Relaxed structures from a DFT study of an O vacancy in a stack of monoclinic HfO2(010) between TiN(001) electrodes with 7.5 more O per nm²

They can include metastable forms and reference structures, such as a clean host or a free molecule. Learned potentials proposed many of the starting structures, and made any amorphous part.

A periodic cell (Hf56N60O127Ti60), relaxed in r2SCAN:
303
Lattice="10.59 0 0 3.6134 10.0883 0 0.1705 -0.6816 30.7804" pbc="T T T"
Ti 5.959 3.59 -0.002
Ti 8.413 5.215 0.043
Ti 13.08 8.517 0.016
Ti 3.598 1.862 0.118
Ti 1.696 4.303 0.062
Ti 4.096 5.948 0.107
N 10.346 4.874 0.231
N 8.557 7.295 0.219
N 10.951 8.936 0.234
N 9.829 0.437 0.296
N 1.467 2.219 0.304
N 7.911 3.163 0.273
N 3.85 3.924 0.27
N 6.186 5.581 0.273
N 12.666 6.46 0.256
N 4.487 8.034 0.325
N 6.843 9.829 0.311
N 5.576 1.472 0.388
N 7.652 0.957 2.249
Ti 7.983 3.048 2.23
Ti 8.565 7.325 2.239
N 1.181 0.11 2.338
Ti 9.707 0.55 2.289
Ti 5.602 1.369 2.344
N 3.52 1.814 2.336
Ti 1.43 2.223 2.307
N 5.902 3.511 2.324
N 1.764 4.334 2.268
Ti 10.312 4.763 2.264
N 8.275 5.198 2.253
Ti 6.224 5.627 2.304
N 4.141 6.01 2.297
Ti 12.649 6.454 2.312
N 12.998 8.53 2.31
Ti 10.927 8.949 2.288
Ti 6.842 9.768 2.311
N 9.998 2.655 2.376
Ti 3.832 3.918 2.36
N 10.618 6.866 2.375
N 6.535 7.697 2.377
Ti 4.498 8.104 2.358
N 8.89 9.373 2.359
Ti 1.734 4.341 4.42
N 10.302 4.754 4.447
Ti 8.278 5.167 4.434
Ti 4.138 6.004 4.446
Ti 1.149 0.135 4.486
N 9.689 0.542 4.453
Ti 7.632 0.953 4.459
N 5.578 1.385 4.479
Ti 3.531 1.813 4.451
N 1.455 2.232 4.455
Ti 9.973 2.659 4.453
N 7.945 3.069 4.454
Ti 5.916 3.493 4.455
N 3.828 3.908 4.455
N 6.211 5.587 4.465
N 12.662 6.433 4.473
Ti 10.606 6.861 4.459
N 8.576 7.264 4.469
Ti 6.533 7.681 4.507
N 4.462 8.111 4.468
Ti 12.981 8.524 4.453
N 10.935 8.939 4.462
Ti 8.895 9.341 4.48
N 6.83 9.792 4.478
N 8.266 5.149 6.54
N 1.156 0.131 6.597
Ti 9.665 0.555 6.605
Ti 5.561 1.357 6.634
N 3.495 1.824 6.564
Ti 1.441 2.281 6.602
N 9.982 2.661 6.563
N 5.882 3.488 6.591
Ti 3.795 3.921 6.552
N 1.739 4.345 6.556
Ti 6.229 5.579 6.612
N 4.131 6.007 6.603
N 10.609 6.809 6.621
Ti 4.429 8.091 6.569
N 12.994 8.508 6.577
N 8.887 9.344 6.551
Ti 6.855 9.787 6.628
N 7.617 0.945 6.675
Ti 7.961 3.062 6.675
Ti 12.634 6.394 6.661
N 6.528 7.679 6.668
Ti 10.929 8.926 6.717
Ti 10.29 4.731 6.829
Ti 8.598 7.233 6.796
N 9.712 0.494 8.598
N 5.418 1.481 8.587
N 1.444 2.26 8.599
N 3.764 3.977 8.584
N 4.438 8.099 8.611
N 11.105 8.849 8.609
N 6.776 9.799 8.627
N 7.883 3.051 8.657
N 6.175 5.575 8.673
N 12.652 6.435 8.709
N 8.537 7.093 8.726
Ti 1.14 0.206 8.784
N 10.296 4.716 8.794
Ti 5.871 3.437 8.87
Ti 6.411 7.702 8.898
Ti 7.659 0.816 9.035
Ti 4.129 5.939 8.956
Ti 13.067 8.42 9.076
Ti 3.382 2.079 9.166
Ti 10.513 6.854 9.39
Ti 9.814 2.632 9.52
Ti 1.706 4.233 9.47
Ti 8.112 5.152 9.606
Ti 4.823 -0.155 9.739
O 6.58 0.284 10.488
O 1.344 0.439 10.583
O 8.757 1.31 10.615
O 2.878 3.171 10.69
O 5.781 3.256 10.655
O 3.94 1.002 10.797
O 11.023 3.08 10.849
O 4.069 5.828 10.809
O 6.069 7.918 10.8
O 9.363 6.144 10.899
O 13.658 8.396 10.907
O 8.701 3.723 10.966
O 11.994 5.364 11.008
O 11.214 7.794 10.951
O 6.964 5.495 11.098
O 8.492 8.627 11.116
Hf 4.771 9.07 11.905
Hf 5.217 4.644 11.989
Hf 10.306 4.66 11.998
Hf 10.177 9.142 12.097
Hf 12.757 6.905 12.187
Hf 7.518 7.069 12.213
Hf 2.781 1.906 12.309
Hf 8.186 2.115 12.36
O 6.662 0.875 13.035
O 1.298 0.722 13.082
O 4.278 3.226 13.238
O 5.991 5.972 13.299
O 9.601 3.265 13.424
O 6.909 3.378 13.424
O 11.283 5.877 13.352
O 3.554 8.221 13.41
O 11.565 8.336 13.443
O 6.231 8.411 13.38
O 1.672 3.215 13.481
O 3.331 5.689 13.46
O 8.636 5.723 13.494
O 8.907 8.265 13.528
O 9.208 0.82 13.641
O 3.918 0.802 13.672
Hf 5.539 1.943 14.386
Hf 10.871 1.897 14.428
Hf 4.77 6.96 14.528
Hf 10.094 6.923 14.574
Hf 2.91 4.184 14.854
Hf 8.205 4.207 14.903
Hf 7.438 9.254 14.901
Hf 12.742 9.254 14.906
O 5.526 0.226 15.574
O 10.812 0.2 15.599
O 4.575 5.264 15.65
O 9.842 5.271 15.723
O 4.124 2.804 15.948
O 6.779 2.811 15.943
O 1.481 2.79 15.987
O 9.422 2.799 15.997
O 3.329 7.84 16.035
O 5.989 7.871 15.957
O 11.291 7.874 15.988
O 8.625 7.852 16.07
O 8.151 0.22 16.349
O 7.226 5.304 16.29
O 12.531 5.285 16.268
O 2.867 0.212 16.371
Hf 5.561 4.178 17.044
Hf 10.864 4.159 17.068
Hf 4.751 9.227 17.074
Hf 10.035 9.244 17.061
Hf 2.865 1.931 17.476
Hf 8.163 1.931 17.48
Hf 7.335 6.974 17.505
Hf 12.631 6.956 17.499
O 1.144 0.863 18.172
O 6.431 0.871 18.173
O 5.62 5.893 18.196
O 10.935 5.885 18.209
O 4.293 3.292 18.518
O 9.587 3.294 18.534
O 1.646 3.305 18.619
O 6.94 3.314 18.599
O 3.466 8.338 18.553
O 6.113 8.349 18.608
O 11.409 8.347 18.606
O 8.762 8.358 18.568
O 2.971 5.873 18.947
O 8.264 5.886 18.943
O 3.763 0.866 18.991
O 9.071 0.85 18.967
Hf 5.5 1.906 19.645
Hf 10.796 1.9 19.648
Hf 9.976 6.949 19.645
Hf 4.675 6.94 19.651
Hf 2.911 4.161 20.097
Hf 8.198 4.173 20.086
Hf 7.374 9.221 20.093
Hf 12.665 9.21 20.089
O 5.477 0.188 20.773
O 10.778 0.175 20.764
O 4.617 5.231 20.802
O 9.905 5.234 20.795
O 1.472 2.76 21.139
O 6.759 2.773 21.124
O 5.937 7.816 21.123
O 11.233 7.809 21.122
O 4.115 2.783 21.238
O 9.408 2.77 21.183
O 3.291 7.821 21.22
O 8.588 7.825 21.211
O 7.24 5.227 21.532
O 12.544 5.223 21.525
O 2.829 0.165 21.593
O 8.102 0.173 21.555
Hf 10.844 4.147 22.231
Hf 10.003 9.193 22.249
Hf 5.549 4.151 22.257
Hf 4.709 9.199 22.251
Hf 2.834 1.873 22.705
Hf 8.127 1.888 22.66
Hf 7.316 6.949 22.674
Hf 12.612 6.924 22.684
O 1.091 0.817 23.391
O 6.384 0.816 23.417
O 10.947 5.819 23.44
O 5.655 5.823 23.464
O 6.908 3.254 23.748
O 9.557 3.279 23.686
O 6.09 8.32 23.747
O 8.733 8.34 23.744
O 11.386 8.315 23.731
O 1.612 3.253 23.783
O 4.292 3.262 23.797
O 3.432 8.329 23.763
O 8.338 5.854 24.037
O 9.01 0.822 24.14
O 3.016 5.817 24.07
O 3.707 0.85 24.235
Hf 10.705 1.883 24.847
Hf 4.652 6.958 24.819
Hf 9.97 6.95 24.809
Hf 5.463 1.852 24.892
Hf 2.842 4.112 25.237
Hf 8.105 4.168 25.174
Hf 7.266 9.175 25.345
Hf 12.596 9.2 25.306
O 10.553 0.241 26.081
O 5.272 0.24 26.151
O 5.828 7.894 26.23
O 11.21 7.896 26.208
O 11.915 2.748 26.32
O 6.667 2.862 26.293
O 9.263 2.871 26.256
O 4.312 5.435 26.264
O 9.646 5.432 26.285
O 8.585 7.841 26.315
O 12.279 5.197 26.427
O 7.045 5.32 26.443
O 3.257 7.805 26.385
O 4.014 2.921 26.598
O 2.558 0.179 26.713
O 7.888 0.282 26.7
Hf 10.013 9.079 27.342
Hf 4.619 9.097 27.405
Hf 10.769 4.172 27.595
Hf 5.603 4.416 27.566
Hf 2.682 1.881 27.77
Hf 8.078 2 27.761
Hf 2.767 6.264 27.774
Hf 8.237 6.401 27.807
O 9.889 2.567 28.569
O 11.628 5.685 28.703
O 6.488 5.947 28.715
O 9.984 7.424 28.788
O 0.932 0.549 28.872
O 6.476 2.968 28.858
O 1.787 3.296 28.931
O 9.025 4.843 28.856
O 4.07 5.147 28.876
O 7.769 8.098 28.936
O 13.356 7.906 28.962
O 6.434 -0.213 29.142
O 3.894 1.169 29.108
O 5.423 8.363 29.097
O 8.683 0.674 29.204
Ti 10.313 1.501 30.043
Ti 10.79 6.328 30.272
Ti 6.531 7.134 30.257
Ti 8.995 8.592 30.29
Ti 1.45 -0.605 30.589
Ti 7.655 0.213 30.691
